Relaxed structures from a DFT study of the intrinsic stacking fault on (111) in a random zinc-blende InP0.5As0.5 alloy

They can include metastable forms and reference structures, such as a clean host or a free molecule. Learned potentials proposed many of the starting structures, and made any amorphous part.

The alloy (36 As, 72 In and 36 P atoms), relaxed in r2SCAN:
144
Lattice="12.7431 -7.3572 0 0 14.7145 0 0 -2.4524 20.8279" pbc="T T T"
In 8.507 -2.456 0.438
In 4.193 -2.412 0.428
In 6.311 1.244 0.393
In 10.677 1.184 0.415
In 4.23 4.85 0.412
In 0.069 4.936 0.385
In 8.437 4.854 0.372
In 10.698 -6.159 0.477
In 2.133 1.235 0.453
In 2.063 8.612 0.474
In 6.354 8.589 0.474
In 0.047 12.293 0.475
P 10.658 -6.142 3.04
P 4.201 -2.456 3.001
P 2.119 1.202 3.039
As 6.325 1.226 3.025
As 0.025 4.901 3.028
As 4.222 4.908 3.046
As 8.499 4.932 3.003
P 2.112 8.616 3.048
P 6.355 8.603 3.034
P 0.044 12.273 3.044
As 8.497 -2.477 3.059
As 10.666 1.237 3.052
In 10.685 6.14 3.847
In 4.237 9.826 3.834
In 8.509 -4.983 3.857
In 6.302 -1.273 3.856
In 2.13 -1.224 3.903
In 0.022 2.41 3.905
In 8.488 2.457 3.892
In 2.118 6.208 3.95
In 6.359 6.184 3.888
In 10.636 -1.232 3.963
In 4.178 2.437 3.961
In 0.056 9.866 3.952
As 8.521 -4.91 6.489
P 2.109 -1.22 6.479
As 6.343 -1.216 6.483
P 10.679 -1.231 6.523
As 8.503 2.433 6.521
P 0.037 2.471 6.476
P 4.204 2.454 6.528
P 2.102 6.129 6.52
As 6.336 6.118 6.522
As 10.665 6.12 6.483
P 0.024 9.811 6.527
As 4.202 9.809 6.477
In 10.687 -3.667 7.333
In 8.55 -0.064 7.343
In 4.177 0.022 7.342
In 0.051 0.058 7.333
In 6.356 -3.686 7.363
In 6.323 3.629 7.399
In 10.67 3.649 7.398
In 2.114 3.693 7.361
In 4.177 7.343 7.408
In 8.511 7.332 7.379
In 0.025 7.374 7.369
In 2.085 11.084 7.393
P 2.132 3.708 9.939
P 0.041 7.375 9.94
As 6.337 -3.684 9.994
As 10.653 -3.663 9.974
As 0.019 0.012 9.97
As 4.211 0.011 9.974
As 8.521 0.002 9.974
P 6.361 3.69 9.967
P 10.632 3.661 9.964
P 4.2 7.346 9.973
As 8.489 7.321 10.003
P 2.114 11.019 9.967
In 10.699 1.236 10.799
In 6.364 1.27 10.806
In 8.504 4.827 10.846
In 4.239 4.905 10.781
In 0.068 4.958 10.817
In 6.304 8.536 10.826
In 2.117 8.589 10.829
In 0.002 12.218 10.79
In 10.619 -6.13 10.904
In 4.176 -2.464 10.893
In 8.494 -2.464 10.906
In 2.12 1.315 10.891
As 6.35 1.208 13.444
As 10.651 1.221 13.441
As 4.236 4.895 13.426
P 8.508 4.907 13.428
P 2.118 8.606 13.414
As 0.016 12.275 13.423
P 10.615 -6.125 13.476
P 8.485 -2.488 13.475
P 4.231 -2.445 13.473
P 2.124 1.236 13.466
As 0.009 4.902 13.465
As 6.369 8.596 13.463
In 10.581 -3.7 14.336
In 6.349 -3.624 14.336
In 8.505 -0.057 14.277
In 4.187 -0.024 14.349
In 0.005 0.051 14.279
In 6.419 3.702 14.298
In 10.596 3.709 14.304
In 8.531 7.329 14.309
In 4.187 7.382 14.289
In 2.156 11.011 14.31
In 2.129 3.624 14.382
In 0.07 7.385 14.369
P 6.368 -3.662 16.916
P 10.63 -3.681 16.913
As 0.015 0.022 16.922
P 4.237 -0.014 16.935
As 8.498 -0.027 16.913
As 6.362 3.685 16.934
As 10.62 3.696 16.941
P 0.025 7.325 16.944
As 4.214 7.369 16.925
P 8.494 7.388 16.888
P 2.103 3.652 16.955
As 2.14 11.022 16.956
In 10.584 -6.106 17.743
In 8.506 -2.517 17.744
In 6.394 8.614 17.729
In 12.741 -2.471 17.78
In 4.29 -2.434 17.822
In 2.171 1.234 17.825
In 6.334 1.193 17.794
In 10.668 1.191 17.766
In 4.185 4.89 17.782
In 8.485 4.986 17.795
In 2.073 8.556 17.879
In 0.014 12.279 17.864
As 10.654 -6.139 20.377
P 4.218 -2.439 20.393
As 8.487 -2.443 20.375
P 2.137 1.197 20.393
P 6.327 1.206 20.361
As 10.655 1.223 20.396
P 0.027 4.903 20.359
As 4.205 4.898 20.417
As 8.511 4.917 20.419
P 2.106 8.586 20.441
As 6.346 8.603 20.374
P 0.046 12.26 20.437

The alloy (36 As, 72 In and 36 P atoms), relaxed in r2SCAN:
144
Lattice="12.7431 -7.3572 0 0 14.7145 0 2.1239 1.2262 20.8279" pbc="T T T"
In 8.512 -2.452 0.44
In 2.136 1.237 0.449
In 6.309 1.239 0.391
In 10.674 1.19 0.416
In 0.069 4.932 0.387
In 4.226 4.858 0.414
In 8.445 4.859 0.377
In 4.186 12.304 0.426
In 2.073 8.617 0.473
In 6.355 8.58 0.472
In 10.691 8.556 0.477
In 0.05 12.286 0.478
As 12.766 -2.462 3.029
P 2.118 1.199 3.036
As 6.323 1.221 3.024
As 4.218 4.908 3.047
As 8.498 4.93 3.006
P 12.787 4.911 3.046
P 2.113 8.615 3.047
P 6.353 8.596 3.032
P 10.654 8.569 3.041
P 4.196 12.255 2.998
As 8.498 -2.48 3.06
As 10.662 1.235 3.052
In 10.685 6.136 3.847
In 4.238 9.824 3.834
In 12.765 -4.952 3.906
In 6.3 -1.278 3.853
In 8.485 2.455 3.892
In 2.114 6.207 3.949
In 6.357 6.181 3.891
In 8.506 9.727 3.856
In 2.13 13.489 3.905
In 10.636 -1.232 3.965
In 4.176 2.435 3.958
In 12.797 2.505 3.951
P 12.784 -4.884 6.478
As 6.346 -1.216 6.48
P 10.683 -1.224 6.525
As 8.506 2.439 6.522
P 4.204 2.457 6.524
P 12.766 2.455 6.527
P 2.1 6.134 6.519
As 6.336 6.12 6.524
As 10.665 6.12 6.483
As 4.206 9.814 6.478
As 8.523 9.805 6.488
P 2.114 13.498 6.482
In 10.688 -3.664 7.327
In 8.55 -0.06 7.336
In 4.185 0.025 7.343
In 12.794 7.413 7.328
In 12.771 0.023 7.378
In 6.322 3.63 7.395
In 2.118 3.699 7.363
In 10.673 3.652 7.407
In 4.174 7.346 7.404
In 8.511 7.333 7.382
In 6.36 11.03 7.368
In 2.083 11.083 7.391
P 2.138 3.716 9.941
As 10.649 -3.66 9.967
As 4.223 0.013 9.974
As 8.516 0.007 9.966
P 12.787 0.025 9.952
P 6.358 3.685 9.962
P 10.634 3.658 9.975
P 4.194 7.343 9.968
As 8.487 7.315 10.007
As 12.757 7.359 9.962
P 2.105 11.009 9.965
As 6.339 11.028 9.999
In 12.806 -2.396 10.809
In 10.691 1.23 10.807
In 6.372 1.276 10.825
In 8.497 4.816 10.845
In 4.253 4.91 10.791
In 12.748 4.856 10.811
In 6.294 8.527 10.822
In 8.495 -2.451 10.903
In 2.115 1.313 10.858
In 2.126 8.588 10.854
In 10.621 8.588 10.891
In 4.164 12.244 10.874
P 2.118 1.232 13.424
As 10.636 1.21 13.45
As 4.266 4.904 13.44
P 8.491 4.891 13.425
As 12.764 4.915 13.45
P 2.138 8.602 13.448
P 4.214 12.264 13.446
P 8.484 -2.466 13.472
As 12.745 -2.452 13.453
As 6.363 1.22 13.469
As 6.352 8.581 13.456
P 10.615 8.595 13.461
In 10.57 -3.696 14.323
In 8.498 -0.055 14.35
In 4.18 -0.025 14.292
In 2.141 3.622 14.313
In 10.582 3.704 14.292
In 8.531 7.322 14.262
In 12.75 7.424 14.275
In 6.343 11.09 14.269
In 12.811 0.032 14.359
In 6.422 3.7 14.378
In 4.196 7.371 14.369
In 2.166 11.009 14.355
P 10.607 -3.642 16.898
As 4.249 -0.009 16.944
P 8.5 -0.003 16.926
P 12.773 0.008 16.93
As 2.142 3.685 16.947
As 10.61 3.664 16.924
P 4.212 7.342 16.945
As 8.485 7.349 16.908
As 12.755 7.38 16.92
P 2.143 10.991 16.934
As 6.348 11.056 16.91
P 6.382 3.677 16.955
In 12.709 -2.426 17.736
In 10.634 1.165 17.733
In 8.516 -2.427 17.763
In 6.414 1.241 17.802
In 4.298 4.921 17.814
In 8.464 4.883 17.834
In 12.794 4.876 17.753
In 2.126 8.571 17.814
In 6.311 8.569 17.754
In 10.608 8.657 17.771
In 2.135 1.235 17.892
In 4.194 12.234 17.855
As 12.778 -2.46 20.373
As 8.469 -2.435 20.398
P 6.34 1.238 20.379
As 10.612 1.238 20.368
P 4.263 4.88 20.386
P 8.454 4.89 20.39
As 12.782 4.905 20.387
P 2.154 8.585 20.383
As 6.331 8.578 20.396
As 10.635 8.594 20.402
P 4.23 12.264 20.424
P 2.168 1.221 20.457

The alloy (36 As, 72 In and 36 P atoms), relaxed in r2SCAN:
144
Lattice="12.7431 -7.3572 0 0 14.7145 0 -2.1239 1.2262 20.8279" pbc="T T T"
In 4.185 -2.415 0.431
In 8.51 -2.449 0.44
In 6.313 1.241 0.392
In 10.674 1.181 0.411
In 4.225 4.847 0.415
In 0.071 4.936 0.384
In 8.437 4.864 0.376
In 10.69 -6.162 0.474
In 2.132 1.238 0.45
In 2.06 8.621 0.473
In 6.365 8.583 0.475
In 0.056 12.291 0.476
P 10.657 -6.147 3.037
P 2.121 1.2 3.037
As 6.328 1.221 3.024
As 10.667 1.233 3.049
As 0.028 4.897 3.026
As 4.221 4.904 3.049
As 8.501 4.932 3.006
P 2.113 8.616 3.047
P 6.359 8.597 3.036
P 0.05 12.27 3.044
P 4.2 12.254 3.002
As 8.5 -2.479 3.06
In 10.689 6.137 3.846
In 4.24 9.822 3.834
In 6.303 -1.276 3.855
In 2.133 -1.225 3.905
In 0.022 2.406 3.902
In 8.489 2.455 3.888
In 2.117 6.207 3.949
In 6.358 6.18 3.891
In 8.511 9.728 3.859
In 10.639 -1.234 3.963
In 4.18 2.433 3.962
In 0.057 9.864 3.951
As 8.521 -4.909 6.49
P 2.112 -1.217 6.481
As 6.34 -1.211 6.483
P 10.678 -1.226 6.522
As 8.502 2.438 6.518
P 0.034 2.473 6.473
P 4.204 2.457 6.529
P 2.097 6.133 6.52
As 6.331 6.118 6.524
As 10.664 6.121 6.482
P 0.023 9.813 6.527
As 4.2 9.813 6.478
In 10.686 -3.662 7.333
In 8.55 -0.059 7.339
In 4.177 0.027 7.348
In 0.053 0.058 7.327
In 6.323 3.63 7.405
In 10.669 3.65 7.397
In 2.112 3.695 7.356
In 4.173 7.346 7.406
In 8.507 7.331 7.378
In 0.021 7.379 7.372
In 6.356 11.032 7.361
In 2.081 11.086 7.398
P 2.134 3.706 9.933
P 0.037 7.379 9.945
As 10.653 -3.658 9.973
As 0.027 0.005 9.962
As 4.215 0.016 9.981
As 8.523 0.006 9.97
P 6.365 3.685 9.974
P 10.633 3.654 9.963
P 4.199 7.345 9.97
As 8.488 7.312 10.001
P 2.107 11.018 9.974
As 6.339 11.032 9.991
In 10.695 1.236 10.814
In 6.372 1.265 10.823
In 4.242 4.904 10.776
In 0.074 4.96 10.811
In 6.303 8.536 10.817
In 2.117 8.586 10.835
In -0.008 12.215 10.803
In 10.626 -6.134 10.875
In 8.492 -2.454 10.905
In 2.117 1.317 10.893
In 8.512 4.817 10.852
In 4.175 12.251 10.886
P 10.624 -6.13 13.439
As 4.237 4.895 13.419
P 8.524 4.894 13.434
P 2.117 8.598 13.42
As -0.007 12.276 13.44
P 8.484 -2.471 13.475
P 2.113 1.24 13.47
As 6.365 1.202 13.463
As 10.642 1.223 13.461
As 0.017 4.903 13.457
As 6.369 8.595 13.453
P 4.229 12.271 13.462
In 10.581 -3.71 14.283
In 6.352 -3.623 14.317
In 8.514 -0.059 14.344
In 4.18 -0.018 14.333
In -0.006 0.057 14.295
In 6.42 3.708 14.291
In 8.545 7.331 14.267
In 4.194 7.378 14.292
In 2.148 11.015 14.284
In 2.134 3.629 14.387
In 10.594 3.696 14.369
In 0.06 7.38 14.374
As 10.628 -3.667 16.926
P 6.359 -3.628 16.894
As 0.012 0.003 16.945
P 4.236 0.003 16.914
P 8.515 -0.008 16.919
P 10.622 3.645 16.944
As 6.377 3.667 16.924
P -0.011 7.347 16.949
As 4.216 7.359 16.929
As 8.51 7.363 16.914
As 2.107 11.039 16.922
P 2.127 3.661 16.961
In 6.38 1.161 17.718
In 6.362 8.66 17.746
In 4.266 -2.421 17.76
In 8.46 -2.429 17.751
In 2.166 1.238 17.831
In 10.619 1.21 17.783
In 0.046 4.918 17.805
In 4.214 4.879 17.815
In 8.542 4.878 17.793
In 2.062 8.572 17.811
In -0.053 12.237 17.836
In 10.629 -6.118 17.877
As 8.53 -2.461 20.383
As 4.221 -2.433 20.396
P -2.081 1.223 20.446
P 2.093 1.237 20.4
As 6.361 1.237 20.356
P 10.648 1.226 20.361
P 0.011 4.878 20.378
P 4.205 4.888 20.376
As 8.53 4.906 20.416
As 2.081 8.578 20.438
As 6.389 8.595 20.383
P -0.018 12.266 20.412

The alloy (36 As, 72 In and 36 P atoms), relaxed in r2SCAN:
144
Lattice="12.7431 -7.3572 0 0 14.7145 0 2.1239 1.2262 20.8281" pbc="T T T"
In 8.513 -2.452 0.42
In 6.299 1.23 0.375
In 10.675 1.19 0.433
In 0.065 4.935 0.414
In 4.217 4.857 0.388
In 8.444 4.852 0.398
In 2.123 1.235 0.462
In 2.084 8.624 0.458
In 6.363 8.585 0.489
In 10.689 8.556 0.461
In 0.053 12.286 0.453
In 4.194 12.304 0.452
As 8.5 -2.478 3.045
P 2.114 1.199 3.045
As 6.321 1.219 3.013
As 4.215 4.91 3.028
As 8.502 4.928 3.023
P 12.791 4.912 3.027
P 2.121 8.619 3.036
P 6.359 8.599 3.046
P 10.657 8.569 3.028
P 4.203 12.257 3.019
As 12.767 -2.459 3.051
As 10.663 1.237 3.066
In 10.693 6.138 3.843
In 4.24 9.823 3.843
In 12.76 -4.954 3.913
In 6.309 -1.274 3.858
In 4.177 2.439 3.949
In 8.479 2.45 3.897
In 12.806 2.509 3.944
In 2.121 6.213 3.949
In 6.352 6.178 3.887
In 8.515 9.732 3.853
In 2.127 13.487 3.906
In 10.63 -1.233 3.971
P 12.774 -4.889 6.484
As 6.346 -1.215 6.484
P 10.673 -1.227 6.531
As 8.498 2.433 6.527
P 4.199 2.457 6.517
P 12.769 2.456 6.52
P 2.1 6.134 6.519
As 6.329 6.115 6.522
As 10.667 6.12 6.478
As 4.203 9.809 6.486
As 8.524 9.805 6.483
P 2.106 13.494 6.482
In 10.684 -3.663 7.34
In 4.179 0.025 7.332
In 12.792 7.411 7.342
In 8.546 -0.061 7.357
In 12.766 0.022 7.367
In 6.315 3.627 7.4
In 10.671 3.649 7.393
In 2.112 3.697 7.354
In 4.175 7.342 7.415
In 8.509 7.331 7.367
In 6.361 11.028 7.362
In 2.083 11.083 7.397
P 12.785 0.03 9.939
P 2.132 3.713 9.932
As 10.649 -3.658 9.981
As 4.217 0.013 9.963
As 8.516 0.01 9.989
P 6.353 3.686 9.969
P 10.637 3.661 9.96
P 4.204 7.344 9.981
As 8.494 7.315 9.991
As 12.764 7.36 9.979
P 2.116 11.016 9.972
As 6.352 11.028 9.992
In 12.81 -2.388 10.802
In 10.697 1.241 10.803
In 6.357 1.272 10.822
In 8.502 4.819 10.824
In 4.238 4.904 10.787
In 12.749 4.851 10.806
In 6.314 8.532 10.817
In 2.123 8.587 10.836
In 8.494 -2.453 10.918
In 2.124 1.318 10.867
In 10.618 8.584 10.889
In 4.187 12.249 10.866
As 12.757 -2.444 13.439
P 2.127 1.237 13.43
As 10.638 1.23 13.438
As 4.229 4.893 13.43
P 8.5 4.895 13.393
As 12.755 4.905 13.439
P 2.129 8.597 13.417
As 6.371 8.589 13.445
P 4.245 12.267 13.432
P 8.479 -2.468 13.483
As 6.342 1.212 13.459
P 10.616 8.584 13.451
In 12.752 -4.959 14.267
In 6.359 -1.284 14.337
In 10.573 -1.252 14.326
In 8.487 2.499 14.292
In 6.411 6.091 14.278
In 10.57 6.144 14.259
In 4.199 9.843 14.274
In 8.538 9.824 14.319
In 2.174 13.529 14.265
In 4.186 2.432 14.378
In 12.802 2.428 14.351
In 2.136 6.203 14.356
As 12.758 -4.893 16.905
P 6.375 -1.232 16.922
P 10.609 -1.234 16.896
As 8.477 2.424 16.927
P 12.772 2.411 16.921
As 6.352 6.116 16.92
As 10.606 6.125 16.903
P 2.124 6.155 16.932
As 4.236 9.827 16.915
P 8.504 9.844 16.894
As 2.16 13.506 16.913
P 4.226 2.449 16.955
In 8.497 -2.438 17.743
In 12.739 -2.398 17.724
In 10.662 1.19 17.727
In 12.765 4.849 17.747
In 6.418 8.619 17.749
In 6.31 1.19 17.802
In 4.19 4.878 17.809
In 8.482 4.887 17.842
In 2.112 8.564 17.83
In 10.583 8.623 17.772
In 4.3 12.287 17.845
In 2.149 1.249 17.864
As 12.788 -2.455 20.369
As 8.464 -2.437 20.39
P 2.167 1.224 20.438
P 6.317 1.228 20.387
As 10.618 1.244 20.368
P 4.239 4.872 20.388
P 8.456 4.887 20.4
As 12.773 4.899 20.389
P 2.154 8.585 20.403
As 6.35 8.587 20.395
As 10.628 8.582 20.41
P 4.251 12.276 20.422

The alloy (36 As, 72 In and 36 P atoms), relaxed in r2SCAN:
144
Lattice="12.7431 -7.3572 0 0 14.7145 0 -2.1239 1.2262 20.8282" pbc="T T T"
In 4.188 -2.414 0.441
In 8.517 -2.449 0.431
In 2.117 1.246 0.446
In 6.304 1.248 0.396
In 10.674 1.177 0.409
In 4.22 4.849 0.403
In 0.069 4.937 0.403
In 8.425 4.857 0.387
In 10.689 -6.162 0.478
In 2.074 8.621 0.475
In 6.374 8.579 0.473
In 0.057 12.291 0.458
P 10.656 -6.145 3.04
P 2.111 1.202 3.035
As 6.323 1.226 3.027
As 10.663 1.233 3.049
As 0.023 4.899 3.043
As 4.217 4.906 3.039
As 8.493 4.929 3.015
P 2.119 8.618 3.048
P 6.36 8.595 3.034
P 0.05 12.271 3.03
P 4.199 12.255 3.011
As 8.503 -2.476 3.053
In 10.689 6.134 3.838
In 4.245 9.822 3.839
In 6.306 -1.274 3.853
In 2.129 -1.223 3.904
In 0.019 2.406 3.912
In 8.487 2.452 3.896
In 2.119 6.209 3.95
In 6.352 6.18 3.895
In 8.51 9.732 3.854
In 0.057 9.866 3.942
In 10.634 -1.23 3.972
In 4.172 2.437 3.956
As 8.525 -4.909 6.484
P 2.111 -1.219 6.481
As 6.347 -1.215 6.481
P 10.678 -1.226 6.531
As 8.504 2.433 6.526
P 0.036 2.469 6.483
P 4.202 2.456 6.522
P 2.105 6.133 6.52
As 6.333 6.117 6.527
As 10.67 6.117 6.474
P 0.026 9.813 6.518
As 4.21 9.81 6.484
In 10.687 -3.664 7.334
In 4.182 0.025 7.337
In 0.052 0.053 7.337
In 8.548 -0.062 7.355
In 6.32 3.627 7.4
In 10.674 3.649 7.395
In 2.114 3.696 7.359
In 4.176 7.345 7.418
In 8.514 7.331 7.367
In 0.027 7.379 7.365
In 6.365 11.031 7.366
In 2.086 11.081 7.391
P 2.127 3.713 9.937
P 0.04 7.384 9.937
As 10.647 -3.661 9.975
As 0.016 0.001 9.975
As 4.211 0.016 9.968
As 8.511 0.007 9.988
P 6.352 3.689 9.969
P 10.632 3.658 9.961
P 4.199 7.349 9.984
As 8.493 7.315 9.99
P 2.112 11.013 9.967
As 6.349 11.033 9.997
In 10.695 1.235 10.796
In 6.354 1.276 10.823
In 8.502 4.821 10.83
In 4.235 4.907 10.784
In 0.06 4.967 10.802
In 6.315 8.534 10.813
In 2.115 8.588 10.842
In 0.002 12.206 10.799
In 10.618 -6.131 10.888
In 8.499 -2.455 10.921
In 2.115 1.317 10.872
In 4.178 12.251 10.866
P 10.62 -6.131 13.45
P 4.238 -2.446 13.43
P 2.115 1.237 13.437
As 10.648 1.222 13.431
As 0.006 4.909 13.439
As 4.227 4.898 13.425
P 8.511 4.9 13.4
P 2.117 8.597 13.425
As 6.382 8.591 13.44
As 0.008 12.26 13.431
P 8.496 -2.473 13.488
As 6.346 1.216 13.457
In 8.548 -4.896 14.332
In 6.367 -1.29 14.308
In 2.161 -1.188 14.268
In -0.001 2.403 14.287
In 8.507 2.495 14.279
In 6.412 6.092 14.271
In 10.584 6.151 14.269
In 4.203 9.836 14.255
In 10.582 -1.246 14.35
In 4.18 2.434 14.364
In 2.123 6.196 14.354
In 0.047 9.795 14.366
P 8.524 -4.884 16.911
As 2.132 -1.214 16.916
P 6.389 -1.243 16.885
P 10.623 -1.222 16.926
P 4.216 2.449 16.938
As 8.508 2.42 16.911
As -0.009 2.472 16.929
P 2.102 6.144 16.931
As 6.355 6.114 16.91
As 10.628 6.14 16.918
P 0.01 9.788 16.941
As 4.24 9.812 16.89
In 8.507 -2.444 17.733
In 6.324 1.191 17.718
In 6.422 8.618 17.743
In 4.299 -2.43 17.771
In 10.667 1.195 17.798
In 2.134 1.25 17.846
In 4.183 4.886 17.785
In 8.498 4.887 17.803
In -0.01 4.956 17.793
In 2.099 8.566 17.786
In 0.01 12.208 17.829
In 10.587 -6.102 17.853
P 10.654 -6.132 20.431
As 8.54 -2.463 20.376
As 4.224 -2.434 20.41
P 2.081 1.24 20.418
As 6.352 1.242 20.362
P 10.659 1.225 20.38
P 0 4.886 20.376
P 4.196 4.888 20.36
As 8.521 4.904 20.429
As 2.092 8.579 20.423
As 6.397 8.583 20.389
P -0.006 12.263 20.411

The alloy (36 As, 72 In and 36 P atoms), relaxed in r2SCAN:
144
Lattice="12.7431 -7.3572 0 0 14.7145 0 0 -2.4524 20.8282" pbc="T T T"
In 4.194 -2.413 0.437
In 8.509 -2.445 0.433
In 6.308 1.248 0.396
In 10.676 1.193 0.421
In 8.434 4.836 0.382
In 0.066 4.949 0.395
In 4.229 4.852 0.404
In 10.701 -6.171 0.471
In 2.123 1.231 0.451
In 2.072 8.62 0.474
In 6.356 8.581 0.473
In 0.05 12.284 0.466
P 10.661 -6.15 3.035
P 4.2 -2.46 3.008
P 2.112 1.197 3.037
As 6.325 1.224 3.027
As 0.024 4.902 3.037
As 4.222 4.908 3.039
As 8.498 4.92 3.011
P 2.119 8.617 3.047
P 6.355 8.596 3.034
P 0.046 12.268 3.036
As 8.499 -2.474 3.054
As 10.663 1.237 3.058
In 8.511 -4.984 3.844
In 10.687 6.133 3.842
In 4.242 9.823 3.84
In 6.303 -1.274 3.857
In 2.128 -1.227 3.905
In 0.019 2.408 3.908
In 8.485 2.451 3.905
In 2.12 6.209 3.949
In 6.358 6.179 3.89
In 0.059 9.864 3.947
In 10.634 -1.23 3.97
In 4.174 2.436 3.953
As 8.524 -4.906 6.477
P 2.109 -1.217 6.481
As 6.346 -1.21 6.484
P 10.677 -1.223 6.53
As 8.501 2.437 6.533
P 0.034 2.473 6.48
P 4.2 2.458 6.52
P 2.102 6.135 6.52
As 6.334 6.121 6.524
As 10.666 6.122 6.478
P 0.026 9.816 6.521
As 4.207 9.813 6.484
In 10.684 -3.662 7.334
In 4.179 0.027 7.337
In 0.05 0.057 7.336
In 6.364 -3.681 7.362
In 8.549 -0.059 7.357
In 6.316 3.631 7.4
In 2.113 3.698 7.357
In 10.674 3.651 7.396
In 4.176 7.346 7.414
In 8.511 7.336 7.371
In 0.025 7.382 7.367
In 2.086 11.084 7.393
P 2.129 3.707 9.934
P 0.041 7.383 9.939
As 6.351 -3.685 9.993
As 10.646 -3.664 9.976
As 0.018 -0.001 9.974
As 4.213 0.01 9.969
As 8.517 0.006 9.99
P 6.351 3.685 9.97
P 10.636 3.656 9.961
P 4.2 7.343 9.98
As 8.493 7.315 9.994
P 2.117 11.011 9.967
In 10.698 1.237 10.806
In 6.357 1.27 10.82
In 8.502 4.817 10.823
In 4.233 4.903 10.787
In 0.063 4.965 10.795
In 6.31 8.533 10.813
In 2.12 8.586 10.839
In 0.007 12.204 10.797
In 10.619 -6.133 10.893
In 4.184 -2.469 10.87
In 8.496 -2.456 10.921
In 2.118 1.312 10.873
P 4.241 -2.449 13.437
P 2.12 1.234 13.437
As 10.647 1.229 13.444
As 0.011 4.913 13.43
As 4.223 4.898 13.43
P 8.508 4.897 13.391
P 2.123 8.602 13.422
As 6.37 8.597 13.439
As 0.015 12.259 13.428
P 10.621 -6.129 13.455
P 8.485 -2.467 13.487
As 6.345 1.211 13.454
In 8.539 -4.892 14.32
In 6.358 -1.287 14.33
In 10.581 -1.252 14.334
In 2.166 -1.191 14.271
In 0.008 2.409 14.279
In 8.493 2.496 14.285
In 6.415 6.096 14.257
In 10.584 6.142 14.255
In 4.195 9.84 14.281
In 4.186 2.43 14.366
In 2.122 6.207 14.354
In 0.059 9.795 14.37
P 8.506 -4.876 16.895
As 2.14 -1.222 16.921
P 6.371 -1.238 16.913
P 10.623 -1.233 16.906
P 4.224 2.448 16.94
As 8.488 2.422 16.919
As 0.01 2.483 16.919
As 6.358 6.119 16.892
As 10.63 6.118 16.9
P 2.104 6.162 16.93
P 0.028 9.785 16.946
As 4.228 9.818 16.924
In 8.503 -2.438 17.725
In 10.667 1.191 17.741
In 6.415 8.61 17.746
In 10.586 -6.106 17.763
In 4.29 -2.43 17.834
In 12.741 -2.388 17.788
In 2.145 1.243 17.84
In 6.315 1.191 17.772
In 4.186 4.893 17.755
In 8.491 4.896 17.806
In 0.017 12.205 17.833
In 2.099 8.561 17.852
As 10.658 -6.141 20.398
P 4.214 -2.439 20.409
As 8.486 -2.428 20.367
P 2.127 1.2 20.41
P 6.322 1.204 20.351
As 10.654 1.224 20.383
P 0.029 4.921 20.372
As 4.206 4.9 20.401
As 8.512 4.896 20.434
P 2.115 8.588 20.427
As 6.349 8.601 20.392
P 0.045 12.246 20.418
